Relaxed structures from a DFT study of the fcc Rh(111) / 1 atomic plane of bcc W(110) / fcc Rh(111) junction

They can include metastable forms and reference structures, such as a clean host or a free molecule. Learned potentials proposed many of the starting structures, and made any amorphous part.

The stack (Rh60W5), relaxed in r2SCAN under constraints:
65
Lattice="5.335 0 0 1.3736 6.9069 0 0 0 36" pbc="T T F"
Rh 2.662 1.526 6.5
Rh 5.329 1.526 6.5
Rh 1.341 3.829 6.5
Rh 4.009 3.829 6.5
Rh 2.688 6.131 6.5
Rh 5.356 6.131 6.5
Rh 1.326 0.761 8.705
Rh 3.994 0.761 8.705
Rh 2.673 3.063 8.705
Rh 5.341 3.063 8.705
Rh 1.353 5.365 8.705
Rh 4.021 5.365 8.705
Rh 1.335 2.297 10.882
Rh 4.007 2.296 10.881
Rh 2.685 4.6 10.882
Rh 5.351 4.599 10.888
Rh 4.032 6.9 10.88
Rh 6.699 6.902 10.881
Rh 2.669 1.535 13.103
Rh 5.337 1.53 13.09
Rh 1.354 3.84 13.088
Rh 4.013 3.839 13.092
Rh 2.695 6.143 13.09
Rh 5.364 6.143 13.092
Rh 5.348 3.063 15.341
Rh 1.359 5.368 15.347
Rh 1.357 0.78 15.379
Rh 3.978 0.778 15.373
Rh 2.68 3.044 15.364
Rh 4.026 5.37 15.355
W 5.329 1.491 17.527
W 1.379 3.779 17.527
W 3.991 3.778 17.527
W 2.693 6.178 17.527
W 5.351 6.187 17.527
Rh 1.357 0.78 19.674
Rh 3.978 0.778 19.68
Rh 2.68 3.044 19.69
Rh 5.348 3.063 19.713
Rh 1.359 5.368 19.707
Rh 4.026 5.37 19.698
Rh 2.669 1.535 21.951
Rh 5.337 1.53 21.963
Rh 1.354 3.84 21.966
Rh 4.013 3.839 21.962
Rh 2.695 6.143 21.964
Rh 5.364 6.143 21.961
Rh 1.335 2.297 24.171
Rh 4.007 2.296 24.173
Rh 2.685 4.6 24.172
Rh 5.351 4.599 24.165
Rh 4.032 6.9 24.174
Rh 6.699 6.902 24.172
Rh 1.326 0.761 26.348
Rh 3.994 0.761 26.348
Rh 2.673 3.063 26.348
Rh 5.341 3.063 26.348
Rh 1.353 5.365 26.348
Rh 4.02 5.365 26.348
Rh 2.662 1.526 28.554
Rh 5.329 1.526 28.554
Rh 1.341 3.829 28.554
Rh 4.009 3.829 28.554
Rh 2.688 6.131 28.554
Rh 5.356 6.131 28.554

The stack (Rh60W5), relaxed in r2SCAN under constraints:
65
Lattice="5.335 0 0 1.3736 6.9069 0 0 0 36" pbc="T T F"
Rh 2.662 1.526 6.5
Rh 5.329 1.526 6.5
Rh 1.341 3.829 6.5
Rh 4.009 3.829 6.5
Rh 2.688 6.131 6.5
Rh 5.356 6.131 6.5
Rh 1.326 0.761 8.705
Rh 3.994 0.761 8.705
Rh 2.673 3.063 8.705
Rh 5.341 3.063 8.705
Rh 1.353 5.365 8.705
Rh 4.021 5.365 8.705
Rh 1.34 2.298 10.877
Rh 4.006 2.296 10.876
Rh 2.686 4.598 10.877
Rh 5.353 4.595 10.885
Rh 4.032 6.903 10.89
Rh 6.7 6.9 10.875
Rh 2.669 1.539 13.091
Rh 5.338 1.536 13.099
Rh 1.348 3.833 13.09
Rh 4.019 3.837 13.092
Rh 2.692 6.139 13.086
Rh 5.367 6.141 13.09
Rh 2.66 0.013 15.352
Rh 5.33 0.037 15.374
Rh 1.314 2.296 15.393
Rh 4.032 2.299 15.387
Rh 2.688 4.616 15.356
Rh 5.356 4.616 15.366
W 2.681 1.588 17.529
W 1.355 3.808 17.527
W 4.031 3.8 17.527
W 2.668 6.207 17.527
W 5.391 6.208 17.527
Rh 2.66 0.016 19.714
Rh 5.329 0.035 19.692
Rh 1.316 2.299 19.676
Rh 4.031 2.301 19.683
Rh 2.688 4.617 19.71
Rh 5.356 4.615 19.7
Rh 2.672 1.549 21.965
Rh 5.34 1.543 21.953
Rh 1.353 3.842 21.966
Rh 4.019 3.843 21.964
Rh 2.694 6.146 21.968
Rh 5.37 6.146 21.964
Rh 1.338 0.781 24.174
Rh 4.002 0.782 24.175
Rh 2.683 3.083 24.175
Rh 5.35 3.086 24.177
Rh 1.362 5.386 24.175
Rh 4.031 5.387 24.168
Rh 2.668 0.016 26.351
Rh 5.336 0.016 26.351
Rh 1.348 2.318 26.351
Rh 4.015 2.318 26.351
Rh 2.695 4.62 26.351
Rh 5.362 4.62 26.351
Rh 2.68 1.552 28.556
Rh 5.347 1.552 28.556
Rh 1.359 3.855 28.556
Rh 4.027 3.855 28.556
Rh 2.706 6.157 28.556
Rh 5.374 6.157 28.556

The stack (Rh60W5), relaxed in r2SCAN under constraints:
65
Lattice="5.335 0 0 1.3736 6.9069 0 0 0 36" pbc="T T F"
Rh 2.662 1.526 6.5
Rh 5.329 1.526 6.5
Rh 1.341 3.829 6.5
Rh 4.009 3.829 6.5
Rh 2.688 6.131 6.5
Rh 5.356 6.131 6.5
Rh 1.326 0.761 8.705
Rh 3.994 0.761 8.705
Rh 2.673 3.063 8.705
Rh 5.341 3.063 8.705
Rh 1.353 5.365 8.705
Rh 4.021 5.365 8.705
Rh 1.34 2.297 10.877
Rh 4.006 2.296 10.876
Rh 2.686 4.598 10.877
Rh 5.353 4.595 10.885
Rh 4.032 6.902 10.89
Rh 6.7 6.9 10.875
Rh 2.669 1.539 13.092
Rh 5.338 1.536 13.099
Rh 1.348 3.833 13.091
Rh 4.019 3.837 13.092
Rh 2.692 6.139 13.086
Rh 5.367 6.141 13.091
Rh 2.661 0.013 15.353
Rh 5.33 0.037 15.374
Rh 1.313 2.296 15.394
Rh 4.034 2.299 15.387
Rh 2.688 4.615 15.357
Rh 5.357 4.615 15.367
W 2.682 1.589 17.53
W 1.356 3.81 17.53
W 4.031 3.801 17.53
W 2.669 6.207 17.53
W 5.391 6.207 17.53
Rh 2.661 0.013 19.706
Rh 5.33 0.037 19.685
Rh 1.313 2.296 19.666
Rh 4.034 2.299 19.673
Rh 2.688 4.615 19.703
Rh 5.357 4.615 19.693
Rh 2.669 1.539 21.968
Rh 5.338 1.536 21.961
Rh 1.348 3.833 21.969
Rh 4.019 3.837 21.968
Rh 2.692 6.139 21.974
Rh 5.367 6.141 21.969
Rh 1.34 2.297 24.183
Rh 4.006 2.296 24.184
Rh 2.686 4.598 24.183
Rh 5.353 4.595 24.175
Rh 4.032 6.902 24.17
Rh 6.7 6.9 24.185
Rh 1.326 0.761 26.355
Rh 3.994 0.761 26.355
Rh 2.673 3.063 26.355
Rh 5.341 3.063 26.355
Rh 1.353 5.365 26.355
Rh 4.02 5.365 26.355
Rh 2.662 1.527 28.56
Rh 5.329 1.527 28.56
Rh 1.341 3.829 28.56
Rh 4.009 3.829 28.56
Rh 2.688 6.131 28.56
Rh 5.356 6.131 28.56

The stack (Rh60W5), relaxed in r2SCAN under constraints:
65
Lattice="5.335 0 0 1.3736 6.9069 0 0 0 36" pbc="T T F"
Rh 2.662 1.526 6.5
Rh 5.329 1.526 6.5
Rh 1.341 3.829 6.5
Rh 4.009 3.829 6.5
Rh 2.688 6.131 6.5
Rh 5.356 6.131 6.5
Rh 1.326 0.761 8.705
Rh 3.994 0.761 8.705
Rh 2.673 3.063 8.705
Rh 5.341 3.063 8.705
Rh 1.353 5.365 8.705
Rh 4.021 5.365 8.705
Rh 1.337 2.294 10.878
Rh 4.005 2.297 10.875
Rh 2.685 4.603 10.876
Rh 5.351 4.604 10.875
Rh 4.034 6.904 10.897
Rh 6.696 6.901 10.889
Rh 2.67 1.55 13.097
Rh 5.337 1.535 13.077
Rh 1.349 3.838 13.069
Rh 4.013 3.839 13.072
Rh 2.695 6.138 13.084
Rh 5.361 6.124 13.123
Rh 5.347 3.073 15.345
Rh 1.331 0.754 15.366
Rh 4.005 0.772 15.369
Rh 2.678 3.07 15.374
Rh 1.37 5.359 15.391
Rh 4.017 5.358 15.402
W 1.369 2.359 17.546
W 3.981 2.363 17.549
W 5.368 4.641 17.555
W 1.386 6.855 17.552
W 4.04 6.863 17.553
Rh 1.335 0.768 19.717
Rh 4.003 0.77 19.724
Rh 2.681 3.092 19.71
Rh 5.349 3.074 19.733
Rh 1.383 5.359 19.705
Rh 4.005 5.357 19.698
Rh 1.349 2.297 21.985
Rh 4.008 2.297 21.988
Rh 2.693 4.602 21.973
Rh 5.36 4.607 21.986
Rh 4.041 6.901 21.985
Rh 6.706 6.902 21.982
Rh 2.676 1.537 24.195
Rh 5.345 1.538 24.188
Rh 1.355 3.841 24.196
Rh 4.026 3.84 24.194
Rh 2.703 6.144 24.197
Rh 5.371 6.141 24.195
Rh 1.341 0.772 26.372
Rh 4.009 0.772 26.372
Rh 2.688 3.074 26.372
Rh 5.356 3.074 26.372
Rh 1.368 5.376 26.372
Rh 4.035 5.376 26.372
Rh 0.006 0.006 28.577
Rh 2.673 0.006 28.577
Rh 1.353 2.308 28.577
Rh 4.02 2.308 28.577
Rh 2.7 4.611 28.577
Rh 5.367 4.611 28.577

The stack (Rh60W5), relaxed in r2SCAN under constraints:
65
Lattice="5.335 0 0 1.3736 6.9069 0 0 0 36" pbc="T T F"
Rh 2.662 1.526 6.5
Rh 5.329 1.526 6.5
Rh 1.341 3.829 6.5
Rh 4.009 3.829 6.5
Rh 2.688 6.131 6.5
Rh 5.356 6.131 6.5
Rh 1.326 0.761 8.705
Rh 3.994 0.761 8.705
Rh 2.673 3.063 8.705
Rh 5.341 3.063 8.705
Rh 1.353 5.365 8.705
Rh 4.021 5.365 8.705
Rh 1.335 2.297 10.883
Rh 4.007 2.296 10.881
Rh 2.685 4.6 10.882
Rh 5.351 4.599 10.889
Rh 4.032 6.9 10.88
Rh 6.699 6.903 10.883
Rh 2.669 1.535 13.105
Rh 5.337 1.53 13.091
Rh 1.354 3.84 13.09
Rh 4.013 3.84 13.093
Rh 2.694 6.143 13.092
Rh 5.364 6.142 13.095
Rh 5.348 3.063 15.344
Rh 1.357 0.78 15.379
Rh 3.978 0.778 15.373
Rh 2.681 3.045 15.368
Rh 1.359 5.367 15.354
Rh 4.026 5.369 15.36
W 5.328 1.496 17.522
W 1.381 3.775 17.528
W 3.993 3.778 17.531
W 2.695 6.181 17.524
W 5.349 6.19 17.526
Rh 1.344 0.779 19.676
Rh 3.991 0.779 19.687
Rh 2.683 3.067 19.703
Rh 5.349 3.064 19.733
Rh 1.357 5.366 19.709
Rh 4.03 5.383 19.712
Rh 2.666 0 21.994
Rh 5.336 0.013 21.955
Rh 1.348 2.298 22.006
Rh 4.012 2.299 22.008
Rh 2.692 4.588 21.981
Rh 5.36 4.602 22
Rh 2.677 1.534 24.201
Rh 5.345 1.533 24.202
Rh 1.357 3.84 24.202
Rh 4.025 3.843 24.199
Rh 2.701 6.14 24.18
Rh 5.374 6.143 24.188
Rh 1.341 0.772 26.372
Rh 4.009 0.772 26.372
Rh 2.688 3.074 26.372
Rh 5.356 3.074 26.372
Rh 1.368 5.376 26.372
Rh 4.035 5.376 26.372
Rh 0.006 0.006 28.577
Rh 2.673 0.006 28.577
Rh 1.353 2.308 28.577
Rh 4.02 2.308 28.577
Rh 2.7 4.61 28.577
Rh 5.367 4.61 28.577

The stack (Rh60W5), relaxed in r2SCAN under constraints:
65
Lattice="5.335 0 0 1.3736 6.9069 0 0 0 36" pbc="T T F"
Rh 2.662 1.526 6.5
Rh 5.329 1.526 6.5
Rh 1.341 3.829 6.5
Rh 4.009 3.829 6.5
Rh 2.688 6.131 6.5
Rh 5.356 6.131 6.5
Rh 1.326 0.761 8.705
Rh 3.994 0.761 8.705
Rh 2.673 3.063 8.705
Rh 5.341 3.063 8.705
Rh 1.353 5.365 8.705
Rh 4.021 5.365 8.705
Rh 1.336 2.298 10.882
Rh 4.007 2.296 10.88
Rh 2.686 4.6 10.881
Rh 5.351 4.599 10.888
Rh 4.032 6.9 10.879
Rh 6.7 6.902 10.881
Rh 2.669 1.536 13.104
Rh 5.337 1.531 13.09
Rh 1.354 3.84 13.089
Rh 4.013 3.84 13.092
Rh 2.694 6.143 13.091
Rh 5.364 6.142 13.094
Rh 5.349 3.063 15.343
Rh 1.358 0.78 15.376
Rh 3.979 0.778 15.37
Rh 2.681 3.045 15.366
Rh 1.36 5.367 15.351
Rh 4.027 5.369 15.358
W 5.327 1.495 17.52
W 1.382 3.775 17.528
W 3.994 3.779 17.532
W 2.694 6.181 17.524
W 5.35 6.189 17.525
Rh 1.346 0.783 19.666
Rh 3.99 0.782 19.677
Rh 2.683 3.068 19.7
Rh 5.349 3.068 19.727
Rh 1.358 5.37 19.7
Rh 4.031 5.386 19.705
Rh 5.337 0.015 21.958
Rh 1.348 2.295 22.016
Rh 4.014 2.296 22.019
Rh 2.692 4.582 21.984
Rh 5.359 4.6 22.005
Rh 4.038 6.899 22.003
Rh 1.334 0.752 24.203
Rh 4.005 0.75 24.203
Rh 2.683 3.059 24.214
Rh 5.35 3.061 24.216
Rh 1.363 5.364 24.192
Rh 4.028 5.36 24.204
Rh 2.671 1.523 26.379
Rh 5.338 1.523 26.379
Rh 1.35 3.826 26.379
Rh 4.018 3.826 26.379
Rh 2.697 6.128 26.379
Rh 5.365 6.128 26.379
Rh 1.338 2.289 28.584
Rh 4.006 2.289 28.584
Rh 2.685 4.591 28.584
Rh 5.353 4.591 28.584
Rh 4.032 6.894 28.584
Rh 6.7 6.894 28.584

One of the parted halves (Rh30W5), relaxed in r2SCAN with the first 12 atoms held:
35
Lattice="5.335 0 0 1.3736 6.9069 0 0 0 36" pbc="T T F"
Rh 2.662 1.526 6.5
Rh 5.329 1.526 6.5
Rh 1.341 3.829 6.5
Rh 4.009 3.829 6.5
Rh 2.688 6.131 6.5
Rh 5.356 6.131 6.5
Rh 1.326 0.761 8.705
Rh 3.994 0.761 8.705
Rh 2.673 3.063 8.705
Rh 5.341 3.063 8.705
Rh 1.353 5.365 8.705
Rh 4.021 5.365 8.705
Rh 1.335 2.294 10.882
Rh 4.005 2.294 10.881
Rh 2.686 4.601 10.88
Rh 5.353 4.599 10.881
Rh 4.031 6.901 10.883
Rh 6.699 6.902 10.884
Rh 2.665 1.528 13.114
Rh 5.334 1.527 13.088
Rh 1.354 3.842 13.076
Rh 4.014 3.841 13.072
Rh 2.693 6.143 13.099
Rh 5.366 6.14 13.094
Rh 2.691 3.044 15.343
Rh 5.35 3.062 15.299
Rh 4.02 5.37 15.347
Rh 1.341 0.786 15.417
Rh 3.982 0.773 15.395
Rh 1.36 5.365 15.371
W 4.036 3.809 17.446
W 5.268 1.472 17.529
W 1.403 3.721 17.45
W 5.376 6.134 17.501
W 2.651 6.2 17.53

One of the parted halves (Rh30), relaxed in r2SCAN with the first 12 atoms held:
30
Lattice="5.335 0 0 1.3736 6.9069 0 0 0 36" pbc="T T F"
Rh 1.326 0.761 26.348
Rh 3.994 0.761 26.348
Rh 2.673 3.063 26.348
Rh 5.341 3.063 26.348
Rh 1.353 5.365 26.348
Rh 4.02 5.365 26.348
Rh 2.662 1.526 28.554
Rh 5.329 1.526 28.554
Rh 1.341 3.829 28.554
Rh 4.009 3.829 28.554
Rh 2.688 6.131 28.554
Rh 5.356 6.131 28.554
Rh 1.336 0.766 19.783
Rh 4.003 0.767 19.783
Rh 2.684 3.068 19.784
Rh 5.352 3.068 19.784
Rh 1.364 5.37 19.784
Rh 4.031 5.37 19.783
Rh 2.671 1.533 21.949
Rh 5.337 1.533 21.95
Rh 4.016 3.835 21.948
Rh 2.696 6.137 21.949
Rh 5.364 6.137 21.95
Rh 1.349 3.835 21.95
Rh 1.338 2.298 24.151
Rh 4.006 2.298 24.151
Rh 2.685 4.6 24.151
Rh 5.352 4.6 24.151
Rh 4.032 6.902 24.151
Rh 6.699 6.902 24.151
